Relaxed structures: P21/c XeF3(010) on F-43m NbFeSb(110)

2 cells of XeF3(010) on 3 of NbFeSb(110), with [001] along [001]; the film is strained by +1.0% and −4.8% in the plane and +1.4% along its normal. The learned potential PET-MAD placed the film on the substrate, for up to three pairs of terminations. DFT then relaxed up to 6 Å on each side of the interface, with the rest of the substrate held and the rest of the film rigid, and the same atoms of each slab alone.

The interface (60 F, 33 Fe, 33 Nb, 33 Sb and 20 Xe atoms), relaxed in r2SCAN+rVV10:
179
Lattice="0 5.9102 0 -12.5375 0 0 0 0 56" pbc="T T F"
Sb -8.361 3.039 7.413
Sb -4.182 3.039 7.413
Sb -0.003 3.039 7.413
Nb -8.36 0.054 7.705
Nb -4.181 0.054 7.705
Nb -0.002 0.054 7.705
Fe -10.445 1.48 7.767
Fe -6.266 1.48 7.767
Fe -2.087 1.48 7.767
Nb -10.448 2.962 9.607
Nb -6.269 2.962 9.607
Nb -2.089 2.962 9.607
Sb -10.448 0.003 9.743
Sb -6.269 0.003 9.743
Sb -2.09 0.003 9.743
Fe -8.358 4.489 9.673
Fe -4.179 4.489 9.673
Fe 0 4.489 9.673
Sb -8.359 2.97 11.744
Sb -4.18 2.97 11.744
Sb -0.001 2.97 11.744
Nb -8.358 0.015 11.803
Nb -4.178 0.015 11.803
Nb 0.001 0.015 11.803
Fe -10.448 1.488 11.811
Fe -6.269 1.488 11.811
Fe -2.09 1.488 11.811
Sb -10.448 0 13.866
Sb -6.269 0 13.866
Sb -2.09 0 13.866
Nb -10.448 2.955 13.866
Nb -6.269 2.955 13.866
Nb -2.09 2.955 13.866
Fe -8.358 4.433 13.866
Fe -4.179 4.433 13.866
Fe 0 4.433 13.866
Nb -8.358 0 15.956
Nb -4.179 0 15.956
Nb 0 0 15.956
Fe -10.448 1.478 15.956
Fe -6.269 1.478 15.956
Fe -2.09 1.478 15.956
Sb -8.358 2.955 15.956
Sb -4.179 2.955 15.956
Sb 0 2.955 15.956
Sb -10.448 0 18.046
Sb -6.269 0 18.046
Sb -2.09 0 18.046
Nb -10.448 2.955 18.046
Nb -6.269 2.955 18.046
Nb -2.09 2.955 18.046
Fe -8.358 4.433 18.046
Fe -4.179 4.433 18.046
Fe 0 4.433 18.046
Nb -8.358 0 20.135
Nb -4.179 0 20.135
Nb 0 0 20.135
Fe -10.448 1.478 20.135
Fe -6.269 1.478 20.135
Fe -2.09 1.478 20.135
Sb -8.358 2.955 20.135
Sb -4.179 2.955 20.135
Sb 0 2.955 20.135
Sb -10.448 0 22.225
Sb -6.269 0 22.225
Sb -2.09 0 22.225
Nb -10.448 2.955 22.225
Nb -6.269 2.955 22.225
Nb -2.09 2.955 22.225
Fe -8.358 4.433 22.225
Fe -4.179 4.433 22.225
Fe 0 4.433 22.225
Nb -4.173 0.007 24.303
Nb -0.006 0.009 24.321
Fe -10.457 1.468 24.303
Fe -6.271 1.468 24.284
Fe -2.093 1.476 24.343
Sb -8.378 2.957 24.31
Sb -4.173 2.964 24.331
Sb -0.002 2.961 24.322
Nb -8.359 5.905 24.293
Sb -6.268 5.865 26.334
Nb -10.47 2.911 26.436
Nb -6.315 2.927 26.38
Fe -8.368 4.415 26.449
Fe -0.019 4.454 26.432
Sb -10.419 5.866 26.351
Sb -2.114 5.904 26.42
Nb -2.053 2.937 26.468
Fe -4.147 4.42 26.47
Fe -6.296 1.515 28.269
Fe -10.367 1.409 28.368
Sb -4.219 2.804 28.357
Nb -12.485 5.889 28.41
Nb -8.34 0.08 28.5
Sb -8.38 2.89 28.476
Nb -4.228 5.856 28.538
Sb -0.003 2.987 28.62
Fe -2.26 1.309 28.658
F -6.023 0.018 29.607
F -11.084 0.213 29.84
F -1.367 5.89 29.816
F -3.793 4.689 30.01
F -8.524 5.13 30.161
F -11.082 3.658 31.166
F -7.38 1.722 31.374
Xe -3.226 1.725 31.438
Xe -9.166 1.63 32.334
Xe -12.484 4.311 32.494
F -3.971 4.638 32.737
Xe -5.962 4.627 32.772
F -7.99 4.583 32.851
F -10.971 1.532 33.197
F -4.185 1.588 33.511
F -1.344 4.921 33.74
F -1.03 1.552 34.569
F -7.207 1.293 34.663
F -9.224 3.538 35.309
F -11.172 5.445 35.279
F -3.022 3.517 35.412
F -4.977 5.414 35.451
Xe -6.138 2.323 36.04
Xe -12.497 2.421 36.015
Xe -9.361 5.353 36.038
Xe -3.115 5.343 36.064
F -9.445 1.284 36.714
F -3.176 1.284 36.714
F -7.541 5.207 36.77
F -1.272 5.207 36.77
F -11.386 3.361 37.423
F -5.118 3.361 37.423
F -11.41 0.412 38.334
F -5.141 0.412 38.334
F -7.593 2.265 38.995
F -1.324 2.265 38.995
F -9.48 4.256 39.064
F -3.211 4.256 39.064
Xe -9.426 2.403 39.721
Xe -3.158 2.403 39.721
Xe -6.29 5.369 39.703
Xe -0.022 5.369 39.703
F -9.378 0.551 40.393
F -3.109 0.551 40.393
F -11.244 2.556 40.473
F -4.975 2.556 40.473
F -7.434 4.412 41.077
F -1.166 4.412 41.077
F -7.413 1.454 41.996
F -1.145 1.454 41.996
F -11.2 5.486 42.622
F -4.931 5.486 42.622
F -9.345 3.494 42.685
F -3.076 3.494 42.685
Xe -6.28 2.382 43.402
Xe -0.011 2.382 43.402
Xe -9.396 5.329 43.413
Xe -3.127 5.329 43.413
F -9.475 1.248 44.159
F -3.206 1.248 44.159
F -7.59 5.181 44.201
F -1.321 5.181 44.201
F -11.432 3.335 44.798
F -5.163 3.335 44.798
F -11.483 0.444 45.895
F -5.215 0.444 45.895
F -7.704 2.181 46.283
F -1.435 2.181 46.283
F -9.515 4.223 46.351
F -3.246 4.223 46.351
Xe -9.473 2.404 47.134
Xe -3.204 2.404 47.134
Xe -6.333 5.282 47.198
Xe -0.064 5.282 47.198
F -9.323 0.607 47.933
F -3.055 0.607 47.933
F -11.228 2.581 48.029
F -4.959 2.581 48.029
F -7.431 4.193 48.504
F -1.163 4.193 48.504

The strained slab of P21/c XeF3(010) alone (60 F and 20 Xe atoms), relaxed in r2SCAN+rVV10:
80
Lattice="0 5.9102 0 -12.5375 0 0 0 0 30.72" pbc="T T F"
F -11.617 0.592 6.629
F -5.353 0.588 6.623
F -7.79 2.271 7.123
F -1.522 2.272 7.125
F -9.715 4.215 7.193
F -3.449 4.214 7.195
Xe -6.442 5.431 7.922
Xe -0.17 5.435 7.927
Xe -9.562 2.421 7.953
Xe -3.294 2.42 7.954
F -9.514 0.607 8.713
F -3.246 0.606 8.713
F -11.348 2.621 8.746
F -5.079 2.622 8.747
F -7.54 4.359 9.23
F -1.266 4.361 9.234
F -7.49 1.425 10.331
F -1.218 1.425 10.328
F -11.3 5.493 10.922
F -5.032 5.495 10.92
F -9.445 3.507 10.975
F -3.176 3.507 10.974
Xe -6.376 2.383 11.708
Xe -0.105 2.385 11.705
Xe -9.498 5.339 11.679
Xe -3.228 5.34 11.679
F -9.586 1.261 12.377
F -3.317 1.261 12.377
F -7.682 5.183 12.433
F -1.413 5.183 12.433
F -11.527 3.338 13.086
F -5.259 3.338 13.086
F -11.551 0.389 13.996
F -5.282 0.389 13.996
F -7.734 2.242 14.657
F -1.465 2.242 14.657
F -9.621 4.233 14.727
F -3.352 4.233 14.727
Xe -9.567 2.38 15.384
Xe -3.298 2.38 15.384
Xe -6.431 5.345 15.365
Xe -0.163 5.345 15.365
F -9.519 0.527 16.055
F -3.25 0.527 16.055
F -11.385 2.532 16.136
F -5.116 2.532 16.136
F -7.575 4.388 16.739
F -1.307 4.388 16.739
F -7.554 1.43 17.659
F -1.286 1.43 17.659
F -9.486 3.471 18.348
F -3.217 3.471 18.348
F -11.341 5.462 18.285
F -5.072 5.462 18.285
Xe -6.421 2.358 19.065
Xe -0.152 2.358 19.065
Xe -9.537 5.305 19.076
Xe -3.268 5.305 19.076
F -9.616 1.224 19.822
F -3.347 1.224 19.822
F -7.731 5.157 19.864
F -1.462 5.157 19.864
F -11.573 3.311 20.461
F -5.304 3.311 20.461
F -11.624 0.42 21.557
F -5.356 0.42 21.557
F -7.845 2.157 21.946
F -1.576 2.157 21.946
F -9.656 4.2 22.014
F -3.387 4.2 22.014
Xe -9.614 2.38 22.797
Xe -3.345 2.38 22.797
Xe -6.474 5.258 22.86
Xe -0.205 5.258 22.86
F -9.464 0.583 23.595
F -3.196 0.583 23.595
F -11.369 2.558 23.692
F -5.1 2.558 23.692
F -7.572 4.17 24.166
F -1.304 4.17 24.166
